Relaxed structures from a DFT study of Sb on Sn's site next to a vacancy of O in SnO2 (P42/mnm)

They can include metastable forms, forms that only their symmetry keeps from distorting, and reference structures, such as a clean host or a free molecule. Many lattices were held, and may come from another functional. Learned potentials proposed many of the starting structures, and made any amorphous part.

A supercell with the defect (79 O, 1 Sb and 39 Sn atoms, charge +1), relaxed in r2SCAN:
119
Lattice="9.5191 -4.7596 -6.4013 -4.7596 -9.5191 6.4013 -9.5191 4.7596 -6.4013" pbc="T T T"
O 1.409 -3.228 -9.658
O -1.408 -1.459 -9.64
O -3.306 1.458 -9.585
O -3.828 -5.673 -7.999
O -0.903 -3.828 -8.015
O 3.824 -3.819 -8.034
Sn -2.358 -2.391 -8.008
Sn 2.363 -2.353 -8.022
O -3.798 -0.928 -8.026
O 0.897 -0.891 -8.027
O -5.666 0.914 -7.976
O -3.299 -8.045 -6.405
O -1.441 -6.199 -6.413
O 3.303 -6.205 -6.404
Sn -4.756 -4.754 -6.399
Sn 0.02 -4.756 -6.41
Sn 4.743 -4.742 -6.405
O -3.292 -3.306 -6.406
O 1.452 -3.283 -6.42
O 6.199 -3.294 -6.39
O -6.195 -1.465 -6.4
O -1.443 -1.461 -6.404
Sn -4.706 -0.052 -6.409
Sn 0.003 -0.007 -6.367
O -8.084 1.49 -6.385
O -3.315 1.457 -6.379
Sb -9.39 4.634 -6.31
O -5.7 -8.581 -4.802
O -0.923 -8.579 -4.798
O 3.838 -8.595 -4.792
Sn -7.165 -7.114 -4.79
Sn -2.364 -7.109 -4.812
Sn 2.391 -7.133 -4.8
Sn 7.112 -7.149 -4.815
O -3.836 -5.684 -4.797
O 0.931 -5.685 -4.805
O 5.682 -5.675 -4.805
O -5.685 -3.84 -4.798
O -0.906 -3.841 -4.801
O 3.833 -3.822 -4.803
Sn -7.136 -2.385 -4.802
Sn -2.357 -2.4 -4.799
Sn 2.381 -2.37 -4.808
O -8.571 -0.903 -4.808
O -3.803 -0.948 -4.794
O 0.925 -0.925 -4.779
O -5.621 0.874 -4.797
Sn -7.029 2.274 -4.822
O -1.523 -10.923 -3.256
Sn 0.01 -9.508 -3.2
Sn 4.761 -9.521 -3.196
O -3.306 -8.102 -3.236
O 1.46 -8.057 -3.201
O 6.228 -8.062 -3.202
O -6.223 -6.219 -3.181
O -1.458 -6.22 -3.195
O 3.309 -6.207 -3.196
Sn -4.765 -4.762 -3.197
Sn 0.013 -4.766 -3.201
Sn 4.757 -4.753 -3.205
Sn -9.537 -4.738 -3.202
O -8.07 -3.297 -3.2
O -3.3 -3.316 -3.201
O 1.474 -3.318 -3.205
O -10.969 -1.457 -3.213
O -6.202 -1.463 -3.205
O -1.456 -1.454 -3.19
Sn -9.525 0.001 -3.218
Sn -4.72 -0.041 -3.183
Sn -0.006 0.004 -3.171
O -3.258 1.414 -3.166
Sn -4.872 -9.406 -3.129
Sn 2.408 -11.925 -1.566
O 0.916 -10.467 -1.61
O -0.934 -8.604 -1.61
O 3.839 -8.593 -1.601
Sn -7.181 -7.106 -1.575
Sn -2.385 -7.15 -1.603
Sn 2.387 -7.139 -1.599
O -8.631 -5.675 -1.59
O -3.848 -5.709 -1.603
O 0.939 -5.675 -1.592
O -10.457 -3.829 -1.593
O -5.686 -3.839 -1.597
O -0.912 -3.835 -1.604
Sn -11.896 -2.362 -1.609
Sn -7.134 -2.375 -1.603
Sn -2.384 -2.398 -1.605
Sn 2.404 -2.399 -1.615
O -8.572 -0.899 -1.622
O -3.835 -0.935 -1.575
O 0.95 -0.947 -1.621
O -5.726 -8.559 -1.53
O -1.47 -10.96 -0.018
O 3.298 -10.961 0.013
Sn 0.002 -9.52 -0.009
O -3.313 -8.069 -0.004
O 1.452 -8.06 -0.003
O -11.013 -6.183 0.02
O -6.242 -6.199 0.023
O -1.459 -6.225 -0.005
Sn -4.768 -4.77 0.002
Sn -0.013 -4.77 -0.003
Sn -9.518 -4.734 0.01
O -8.059 -3.295 0.001
O -3.31 -3.323 -0.008
O -1.462 -1.465 -0.007
O 0.91 -10.431 1.606
O -5.684 -8.598 1.626
O -0.937 -8.595 1.591
Sn -7.14 -7.146 1.624
Sn -2.391 -7.144 1.597
O -8.615 -5.703 1.61
O -3.84 -5.688 1.603
O -0.934 -3.834 1.588
O -1.442 -10.981 3.199
O -3.315 -8.058 3.208
O -6.193 -6.25 3.231
O -5.611 -8.667 4.956
